Relaxed structures from a DFT study of interstitial F in amorphous In-Ga-Zn oxide (In:Ga:Zn = 1:4:1)

They can include metastable forms and reference structures, such as a clean host or a free molecule. Learned potentials proposed many of the starting structures, and made any amorphous part.

A periodic cell (FGa48In12O102Zn12, charge -1), relaxed in r2SCAN:
175
Lattice="12.8658 0 0 0 12.8658 0 0 0 12.8658" pbc="T T T"
O 10.178 1.798 0.123
O 4.705 6.324 0.051
O 12.564 3.531 0.431
Ga 9.725 6.697 0.357
O 7.422 1.859 0.484
Ga 8.836 0.56 0.631
O 1.719 6.825 0.594
In 6.602 7.097 0.593
Zn 7.934 10.026 0.625
F 10.44 12.049 0.631
Ga 8.03 3.781 0.744
O 4.189 0.492 0.776
Zn 4.703 4.513 0.789
O 11.502 6.95 0.828
Ga 4.098 11.297 0.765
O 9.655 4.807 0.883
O 0.194 9.218 0.942
O 2.23 11.645 1.1
Ga 5.722 1.537 1.268
Ga 11.531 2.242 1.307
Zn 12.067 5.165 1.276
In 2.024 0.904 1.44
O 6.422 9.005 1.405
O 6.716 5.143 1.466
O 12.784 0.97 1.822
O 3.114 4.502 1.928
Ga 1.96 5.889 2.138
O 9.222 10.001 2.06
O 9.078 6.965 2.197
O 5.353 3.048 2.268
O 9.228 0.401 2.458
O 4.383 10.72 2.546
Ga 10.048 11.581 2.494
Ga 12.563 9.526 2.623
O 6.337 0.496 2.727
O 8.162 3.367 2.66
O 11.02 3.11 2.843
O 0.379 5.298 2.802
O 11.864 11.259 2.775
Ga 9.572 8.475 3.039
Ga 5.643 9.406 2.987
O 2.441 2.099 3.075
In 9.497 5.008 3.063
O 2.896 7.181 3.139
Zn 2.526 10.884 3.067
Ga 3.803 3.366 3.294
Ga 6.539 4.291 3.297
Ga 12.822 12.705 3.285
O 1.256 9.619 3.575
O 11.272 8.721 3.66
O 1.731 12.567 3.656
In 8.075 1.529 3.822
O 5.679 7.737 3.827
O 4.854 4.818 4.053
Ga 4.302 6.512 4.122
O 6.481 10.659 4.114
Ga 5.692 12.339 4.088
O 7.622 5.553 4.298
O 9.534 11.444 4.414
Ga 11.319 2.275 4.451
Ga 2.039 8.202 4.519
O 8.372 8.648 4.479
Ga 2.811 0.972 4.586
O 10.657 5.647 4.592
O 11.825 0.474 4.67
O 4.261 2.15 4.745
O 0.421 7.422 4.803
O 6.908 3.083 4.922
In 12.783 5.392 4.856
Ga 8.099 10.427 4.941
Ga 7.251 7.241 5
O 4.053 12.341 4.994
O 9.653 2.089 5.189
O 3.355 9.358 5.233
O 6.819 0.414 5.342
O 12.522 3.279 5.361
Ga 12.023 8.701 5.462
Ga 10.926 11.898 5.56
O 3.399 6.88 5.705
Ga 5.746 1.962 5.796
O 12.152 10.572 5.788
O 1.784 4.817 5.929
Zn 7.703 4.455 6.087
O 1.938 1.512 6.194
Ga 3.519 10.986 6.165
Ga 1.136 3.191 6.441
Ga 10.217 6.032 6.383
O 6.126 7.589 6.459
O 10.658 8.052 6.519
Ga 4.436 8.327 6.541
O 8.469 6.769 6.553
O 1.786 11.508 6.623
O 8.082 10.617 6.756
O 11.99 5.772 6.921
Ga 9.757 2.537 7.011
O 9.425 4.345 6.981
O 0.498 8.625 6.988
Zn 8.031 12.693 7.004
O 4.826 10.107 7.121
O 10.202 12.553 7.092
Ga 2.716 5.926 7.24
Zn 9.094 8.851 7.183
Ga 0.491 10.386 7.436
O 5.174 2.226 7.489
O 6.468 5.006 7.488
Ga 1.913 0.274 7.552
O 8.252 1.684 7.619
Ga 7.148 6.748 7.908
Ga 12.71 7.154 7.883
O 11.254 2.005 7.956
O 3.54 4.455 8.075
O 3.796 7.513 8.084
O 3.554 12.549 8.248
O 6.422 12.526 8.181
O 0.948 3.268 8.293
Ga 5.351 3.923 8.423
In 6.466 10.447 8.371
Ga 11.444 12.835 8.438
O 7.649 8.646 8.504
O 1.42 6.405 8.553
O 12.019 10.932 8.577
O 0.5 0.361 8.679
Ga 5.074 0.849 8.821
Ga 12.094 3.239 9.019
O 1.885 9.998 8.954
Ga 2.546 3.468 9.272
O 11.68 7.709 9.326
Ga 7.997 1.64 9.428
Ga 2.975 8.524 9.354
O 11.144 4.706 9.549
O 3.505 1.973 9.65
O 7.834 6.372 9.596
Ga 3.101 11.307 9.581
O 6.38 2.51 9.68
O 4.295 9.905 9.858
O 9.28 2.791 10.067
O 10.975 0.101 10.239
O 5.173 4.736 10.158
In 8.966 4.798 10.264
In 11.917 9.703 10.288
O 8.189 0.155 10.459
Zn 1.65 6.11 10.52
Ga 11.525 6.263 10.454
O 6.899 10.402 10.478
O 5.252 0.145 10.604
In 8.208 8.356 10.571
O 12.491 2.345 10.677
O 9.847 9.814 10.682
In 0.427 0.232 10.807
Zn 4.937 6.466 10.846
O 3.134 7.334 10.765
O 1.985 4.177 10.877
Zn 9.589 11.688 10.95
O 2.449 12.198 11.036
Zn 10.543 1.807 11.106
Ga 6.051 3.501 11.21
O 9.916 6.384 11.336
O 0.614 8.688 11.314
Ga 6.754 12.111 11.302
O 6.055 8.005 11.357
Ga 5.246 9.673 11.444
In 3.703 1.167 11.586
O 0.045 6.016 11.575
O 12.682 11.317 11.559
Ga 0.778 3.245 11.88
O 7.573 4.298 11.861
O 1.685 1.616 12.313
O 4.915 2.822 12.477
In 1.396 10.359 12.462
O 5.557 11.149 12.544
O 3.502 9.608 12.636
O 8.4 8.015 12.696
O 8.079 11.865 12.715
Ga 0.149 7.591 12.79
Zn 3.284 7.678 12.789

A periodic cell (FGa48In12O102Zn12, charge -1), relaxed in HSE06:
175
Lattice="12.8658 0 0 0 12.8658 0 0 0 12.8658" pbc="T T T"
O 4.707 6.341 0.05
O 10.194 1.764 0.123
O 12.557 3.524 0.412
Ga 9.732 6.684 0.366
O 7.424 1.871 0.505
Ga 8.828 0.564 0.642
O 1.718 6.856 0.626
In 6.6 7.101 0.578
Zn 7.929 10.038 0.641
Ga 4.096 11.285 0.748
F 10.43 12.03 0.653
O 4.204 0.488 0.758
Ga 8.009 3.795 0.757
Zn 4.697 4.522 0.791
O 11.509 6.93 0.831
O 9.632 4.807 0.905
O 0.166 9.228 0.95
O 2.233 11.655 1.087
Ga 5.72 1.54 1.273
Ga 11.54 2.233 1.299
Zn 12.091 5.153 1.29
In 2.034 0.9 1.42
O 6.436 8.99 1.415
O 6.71 5.16 1.468
O 12.802 0.971 1.813
O 3.112 4.504 1.932
Ga 1.968 5.894 2.149
O 9.216 10.002 2.074
O 9.097 6.975 2.203
O 5.357 3.055 2.264
O 9.198 0.391 2.467
O 4.372 10.686 2.518
Ga 10.042 11.582 2.505
Ga 12.555 9.538 2.635
O 6.326 0.517 2.743
O 8.154 3.386 2.675
O 11.023 3.09 2.831
O 0.395 5.297 2.817
O 11.859 11.268 2.788
O 2.477 2.071 3.048
Ga 5.645 9.406 2.984
Zn 2.523 10.891 3.048
In 9.478 5.027 3.065
Ga 9.572 8.482 3.052
O 2.897 7.169 3.165
Ga 3.811 3.361 3.285
Ga 6.534 4.302 3.3
Ga 12.826 12.714 3.276
O 1.264 9.612 3.555
O 11.272 8.728 3.669
O 1.727 12.563 3.659
In 8.07 1.549 3.821
O 5.667 7.753 3.851
O 4.85 4.821 4.039
Ga 4.305 6.513 4.143
O 6.484 10.672 4.098
Ga 5.705 12.353 4.103
O 7.609 5.569 4.298
Ga 11.314 2.275 4.444
O 9.539 11.435 4.419
Ga 2.032 8.205 4.511
O 8.362 8.653 4.482
Ga 2.816 0.964 4.574
O 10.658 5.635 4.579
O 11.823 0.476 4.656
O 4.253 2.152 4.75
O 0.422 7.426 4.819
O 6.902 3.091 4.924
In 12.782 5.396 4.861
Ga 8.095 10.431 4.935
Ga 7.242 7.251 5.011
O 4.054 12.326 4.98
O 9.653 2.079 5.186
O 6.819 0.433 5.344
O 3.341 9.334 5.255
O 12.518 3.278 5.351
Ga 12.019 8.699 5.476
Ga 10.938 11.897 5.55
O 3.415 6.858 5.727
Ga 5.74 1.976 5.794
O 12.155 10.568 5.796
O 1.772 4.807 5.932
Zn 7.695 4.468 6.089
O 1.931 1.502 6.175
Ga 3.521 10.97 6.153
Ga 1.127 3.179 6.429
Ga 10.214 6.031 6.366
O 8.468 6.768 6.548
O 6.126 7.583 6.477
O 10.645 8.051 6.512
Ga 4.432 8.313 6.556
O 1.797 11.489 6.631
O 8.074 10.617 6.747
O 11.981 5.782 6.906
Ga 9.761 2.54 7.005
O 9.43 4.342 6.951
O 0.478 8.62 7.006
Zn 8.027 12.703 7.01
O 4.826 10.101 7.117
O 10.217 12.541 7.083
Ga 2.709 5.911 7.24
Zn 9.087 8.854 7.183
Ga 0.491 10.378 7.445
Ga 1.908 0.265 7.529
O 5.192 2.232 7.493
O 6.48 5.01 7.51
O 8.276 1.68 7.638
Ga 7.168 6.745 7.916
Ga 12.704 7.141 7.889
O 11.249 2.007 7.958
O 3.546 4.456 8.081
O 3.77 7.524 8.092
O 6.411 12.519 8.175
O 0.956 3.237 8.281
O 3.542 12.567 8.25
Ga 5.356 3.927 8.431
In 6.468 10.449 8.351
Ga 11.441 12.823 8.432
O 1.406 6.371 8.541
O 7.643 8.65 8.507
O 12.023 10.919 8.588
O 0.495 0.343 8.655
Ga 5.074 0.85 8.819
Ga 12.107 3.222 9.019
O 1.884 10.007 8.961
Ga 2.547 3.459 9.261
O 11.692 7.691 9.341
Ga 8.005 1.657 9.441
Ga 2.981 8.546 9.361
O 11.173 4.688 9.561
O 7.889 6.385 9.592
Ga 3.091 11.322 9.576
O 3.532 1.992 9.657
O 6.391 2.523 9.682
O 4.284 9.924 9.857
O 9.28 2.804 10.093
O 10.971 0.093 10.224
O 5.19 4.75 10.157
In 8.976 4.801 10.299
In 11.909 9.697 10.291
O 8.184 0.157 10.45
Zn 1.65 6.105 10.502
Ga 11.542 6.244 10.465
O 6.892 10.41 10.456
O 5.259 0.158 10.605
In 8.197 8.365 10.566
O 12.51 2.314 10.673
O 9.841 9.806 10.673
In 0.437 0.221 10.776
O 3.121 7.346 10.762
O 1.966 4.167 10.856
Zn 4.919 6.474 10.851
Zn 9.582 11.687 10.931
O 2.446 12.236 11.013
Zn 10.55 1.796 11.103
Ga 6.051 3.508 11.206
O 6.052 8.018 11.347
O 0.586 8.705 11.336
Ga 6.754 12.112 11.29
O 9.947 6.341 11.361
Ga 5.248 9.682 11.422
O 12.693 11.325 11.544
In 3.714 1.177 11.58
O 0.065 6.032 11.582
Ga 0.786 3.226 11.876
O 7.567 4.298 11.868
O 1.713 1.629 12.32
O 4.919 2.833 12.473
In 1.366 10.36 12.483
O 5.56 11.135 12.534
O 3.476 9.628 12.619
O 8.396 7.981 12.678
O 8.072 11.878 12.712
Ga 0.145 7.593 12.802
Zn 3.274 7.691 12.781
